Relaxed crystal structures

RhPdH3 (R3m), relaxed in PBEsol:
{"group": "R3m", "cell": {"a": 3.008, "c": 14.678}, "sites": [["Rh", "3a", 0, 0, 0], ["Pd", "3a", 0, 0, 0.5006], ["H", "3a", 0, 0, 0.1247], ["H", "3a", 0, 0, 0.3707], ["H", "3a", 0, 0, 0.6228]]}
